Relaxed structures: Fm-3m NaCl(100) on R-3m Sr2NI(10-11)

8 cells of NaCl(100) on 4 of Sr2NI(10-11), with [01-1] along [1-210]; the film is strained by +2.0% and −0.7% in the plane and +0.0% along its normal. The learned potential PET-MAD placed the film on the substrate, for up to three pairs of terminations. DFT then relaxed up to 6 Å on each side of the interface, with the rest of the substrate held and the rest of the film rigid, and the same atoms of each slab alone.

The interface (56 Cl, 24 I, 24 N, 56 Na and 48 Sr atoms), relaxed in r2SCAN+rVV10:
208
Lattice="8.0054 0 0 -4.0027 15.5958 0 0 0 53.76" pbc="T T F"
I 0.003 1.521 6.585
I -1.998 9.319 6.585
Sr 1.929 3.887 8.007
Sr 6.087 3.882 7.995
Sr -0.072 11.685 8.007
Sr 4.086 11.68 7.995
N 4.007 5.041 9.024
N 2.006 12.838 9.024
N -0.005 5.079 9.06
N -2.006 12.877 9.06
Sr 5.997 6.699 9.668
Sr 3.996 14.497 9.668
Sr 2.013 6.632 9.821
Sr 0.011 14.43 9.821
I 2.025 1.534 10.388
I 5.985 1.534 10.385
I 0.023 9.332 10.388
I 3.984 9.332 10.385
Sr 4.03 4.242 11.365
Sr -0.025 4.256 11.393
Sr 2.028 12.04 11.365
Sr -2.026 12.054 11.393
N 1.999 5.767 12.282
N 6.004 5.765 12.293
N -0.002 13.565 12.282
N 4.002 13.563 12.293
Sr 0 7.214 13.189
Sr 4.003 7.214 13.189
Sr -2.001 15.012 13.189
Sr 2.001 15.012 13.189
I 0 2.101 13.955
I 4.003 2.101 13.955
I -2.001 9.899 13.955
I 2.001 9.899 13.955
Sr 2.001 4.786 14.721
Sr 6.004 4.786 14.721
Sr 0 12.584 14.721
Sr 4.003 12.584 14.721
N 0 6.257 15.669
N 4.003 6.257 15.669
N -2.001 14.055 15.669
N 2.001 14.055 15.669
Sr 2.001 7.728 16.617
Sr 6.004 7.728 16.617
Sr 0 15.526 16.617
Sr 4.003 15.526 16.617
I 2.001 2.615 17.383
I 6.004 2.615 17.383
I 0 10.413 17.383
I 4.003 10.413 17.383
Sr 0 5.299 18.149
Sr 4.003 5.299 18.149
Sr -2.001 13.097 18.149
Sr 2.001 13.097 18.149
N 2.001 6.771 19.097
N 6.004 6.771 19.097
N 0 14.568 19.097
N 4.003 14.568 19.097
Sr 2.001 0.444 20.045
Sr 6.004 0.444 20.045
Sr 0 8.242 20.045
Sr 4.003 8.242 20.045
I 0 3.128 20.811
I 4.003 3.128 20.811
I -2.001 10.926 20.811
I 2.001 10.926 20.811
Sr 2.001 5.813 21.578
Sr 6.004 5.813 21.578
Sr 0 13.611 21.578
Sr 4.003 13.611 21.578
N 0.02 7.258 22.495
N 4.026 7.264 22.497
N -2.025 15.057 22.491
N 1.983 15.06 22.5
Sr -0.035 0.981 23.401
Sr 3.932 0.992 23.408
Sr -1.938 8.784 23.396
Sr 2.044 8.785 23.412
I 5.947 3.648 24.311
I 0.057 11.445 24.313
I 2.032 3.656 24.422
I 3.972 11.455 24.42
Sr 4.041 6.377 24.942
Sr 1.951 14.173 24.937
Sr 0.032 6.325 25.012
Sr -2.022 14.126 25.016
N 7.884 0.123 25.74
N 3.877 0.168 25.747
N -1.885 7.931 25.734
N 2.131 7.959 25.753
Sr 1.758 1.271 26.842
Sr 5.866 1.3 26.811
Sr 0.135 9.088 26.815
Sr 4.246 9.082 26.836
I -0.216 3.983 27.676
I -1.771 11.787 27.678
Cl 5.083 1.222 30.009
Cl 0.902 9.02 30.014
Cl 1.157 1.147 30.15
Cl 4.866 8.951 30.157
Na -1.034 6.921 30.318
Na -0.967 14.692 30.305
Na 2.941 7.027 30.432
Na 3.033 14.846 30.435
Na 2.978 3.23 30.484
Na 7.052 3.246 30.466
Cl 4.939 5.104 30.476
Na -1.063 11.037 30.472
Na 3.018 11.029 30.485
Cl 1.062 12.907 30.483
Cl -3.094 12.976 30.749
Cl 1.067 5.184 30.754
Na 1.027 1.189 33.158
Na 5.002 1.211 33.193
Cl 3.018 3.12 33.243
Cl 7.004 3.126 33.221
Na 4.989 5.123 33.203
Cl -1.032 7.094 33.196
Cl 3 7.11 33.249
Na 0.973 8.991 33.182
Na 4.987 9.006 33.171
Cl -1.005 10.928 33.226
Cl 2.97 10.913 33.242
Na 1.009 12.916 33.208
Cl -0.969 14.881 33.202
Cl 2.984 14.919 33.242
Na 0.999 5.125 33.336
Na -3.013 12.928 33.331
Cl 0.996 1.213 36.012
Cl 4.999 1.213 36.012
Na 2.997 3.162 36.012
Na 7 3.162 36.012
Cl 0.996 5.112 36.012
Cl 4.999 5.112 36.012
Na -1.005 7.061 36.012
Na 2.997 7.061 36.012
Cl 0.996 9.01 36.012
Cl 4.999 9.01 36.012
Na -1.005 10.96 36.012
Na 2.997 10.96 36.012
Cl -3.007 12.909 36.012
Cl 0.996 12.909 36.012
Na -1.005 14.859 36.012
Na 2.997 14.859 36.012
Na 0.996 1.213 38.787
Na 4.999 1.213 38.787
Cl 2.997 3.162 38.787
Cl 7 3.162 38.787
Na 0.996 5.112 38.787
Na 4.999 5.112 38.787
Cl -1.005 7.061 38.787
Cl 2.997 7.061 38.787
Na 0.996 9.01 38.787
Na 4.999 9.01 38.787
Cl -1.005 10.96 38.787
Cl 2.997 10.96 38.787
Na -3.007 12.909 38.787
Na 0.996 12.909 38.787
Cl -1.005 14.859 38.787
Cl 2.997 14.859 38.787
Cl 0.996 1.213 41.562
Cl 4.999 1.213 41.562
Na 2.997 3.162 41.562
Na 7 3.162 41.562
Cl 0.996 5.112 41.562
Cl 4.999 5.112 41.562
Na -1.005 7.061 41.562
Na 2.997 7.061 41.562
Cl 0.996 9.01 41.562
Cl 4.999 9.01 41.562
Na -1.005 10.96 41.562
Na 2.997 10.96 41.562
Cl -3.007 12.909 41.562
Cl 0.996 12.909 41.562
Na -1.005 14.859 41.562
Na 2.997 14.859 41.562
Cl 2.999 3.162 44.324
Cl 7.002 3.162 44.324
Cl -1.004 7.06 44.324
Cl 2.999 7.06 44.324
Cl -1.004 10.959 44.324
Cl 2.999 10.959 44.324
Cl -1.004 14.858 44.324
Cl 2.999 14.858 44.324
Na 1.007 1.218 44.355
Na 5.01 1.218 44.355
Na 1.007 5.117 44.355
Na 5.01 5.117 44.355
Na 1.007 9.016 44.355
Na 5.01 9.016 44.355
Na -2.996 12.915 44.355
Na 1.007 12.915 44.355
Na 3 3.162 47.058
Na 7.003 3.162 47.058
Na -1.003 7.06 47.058
Na 3 7.06 47.058
Na -1.003 10.959 47.058
Na 3 10.959 47.058
Na -1.003 14.858 47.058
Na 3 14.858 47.058
Cl 0.998 1.21 47.163
Cl 5.001 1.21 47.163
Cl 0.998 5.109 47.163
Cl 5.001 5.109 47.163
Cl 0.998 9.008 47.163
Cl 5.001 9.008 47.163
Cl -3.005 12.907 47.163
Cl 0.998 12.907 47.163

The strained slab of Fm-3m NaCl(100) alone (56 Cl and 56 Na atoms), relaxed in r2SCAN+rVV10:
112
Lattice="8.0054 0 0 -4.0027 15.5958 0 0 0 30.24" pbc="T T F"
Cl 1.001 1.184 6.75
Cl 1.002 5.083 6.75
Cl 5.005 5.085 6.749
Cl 1.001 8.984 6.746
Cl 5.004 1.186 6.75
Cl 5.005 8.984 6.751
Cl -3.003 12.881 6.75
Cl 0.998 12.884 6.751
Na 3.003 3.134 6.856
Na 7.006 3.135 6.853
Na -1 7.036 6.854
Na 3.003 7.033 6.853
Na -0.997 10.935 6.854
Na 3.002 10.932 6.854
Na -1 14.831 6.856
Na 3.004 14.831 6.858
Na 1 1.186 9.546
Na 5.002 1.186 9.546
Na 1 5.086 9.546
Na 5.004 5.084 9.546
Na 5.003 8.983 9.545
Na -3.006 12.882 9.546
Na 0.996 12.885 9.548
Cl 3.001 3.135 9.583
Cl 7.004 3.137 9.582
Cl -1 7.035 9.581
Cl 3 7.034 9.582
Na 0.993 8.983 9.552
Cl -1.003 10.934 9.583
Cl 2.999 10.932 9.583
Cl -1.004 14.834 9.583
Cl 2.999 14.832 9.582
Cl 0.997 1.188 12.344
Cl 5 1.188 12.344
Na 2.998 3.138 12.344
Na 7.001 3.138 12.344
Cl 0.997 5.087 12.344
Cl 5 5.087 12.344
Na -1.004 7.037 12.344
Na 2.998 7.037 12.344
Cl 0.997 8.986 12.344
Cl 5 8.986 12.344
Na -1.004 10.936 12.344
Na 2.998 10.936 12.344
Cl -3.006 12.885 12.344
Cl 0.997 12.885 12.344
Na -1.004 14.835 12.344
Na 2.998 14.835 12.344
Na 0.997 1.188 15.119
Na 5 1.188 15.119
Cl 2.998 3.138 15.119
Cl 7.001 3.138 15.119
Na 0.997 5.087 15.119
Na 5 5.087 15.119
Cl -1.004 7.037 15.119
Cl 2.998 7.037 15.119
Na 0.997 8.986 15.119
Na 5 8.986 15.119
Cl -1.004 10.936 15.119
Cl 2.998 10.936 15.119
Na -3.006 12.885 15.119
Na 0.997 12.885 15.119
Cl -1.004 14.835 15.119
Cl 2.998 14.835 15.119
Cl 0.997 1.188 17.894
Cl 5 1.188 17.894
Na 2.998 3.138 17.894
Na 7.001 3.138 17.894
Cl 0.997 5.087 17.894
Cl 5 5.087 17.894
Na -1.004 7.037 17.894
Na 2.998 7.037 17.894
Cl 0.997 8.986 17.894
Cl 5 8.986 17.894
Na -1.004 10.936 17.894
Na 2.998 10.936 17.894
Cl -3.006 12.885 17.894
Cl 0.997 12.885 17.894
Na -1.004 14.835 17.894
Na 2.998 14.835 17.894
Na 1.008 1.194 20.687
Na 5.011 1.194 20.687
Cl 3 3.137 20.656
Cl 7.003 3.137 20.656
Na 1.008 5.093 20.687
Na 5.011 5.093 20.687
Cl -1.003 7.036 20.656
Cl 3 7.036 20.656
Na 1.008 8.992 20.687
Na 5.011 8.992 20.687
Cl -1.003 10.935 20.656
Cl 3 10.935 20.656
Na -2.995 12.891 20.687
Na 1.008 12.891 20.687
Cl -1.003 14.834 20.656
Cl 3 14.834 20.656
Na 3.001 3.137 23.39
Na 7.004 3.137 23.39
Na -1.002 7.036 23.39
Na 3.001 7.036 23.39
Na -1.002 10.935 23.39
Na 3.001 10.935 23.39
Na -1.002 14.834 23.39
Na 3.001 14.834 23.39
Cl 0.999 1.186 23.494
Cl 5.002 1.186 23.494
Cl 0.999 5.085 23.494
Cl 5.002 5.085 23.494
Cl 0.999 8.984 23.494
Cl 5.002 8.984 23.494
Cl -3.004 12.883 23.494
Cl 0.999 12.883 23.494
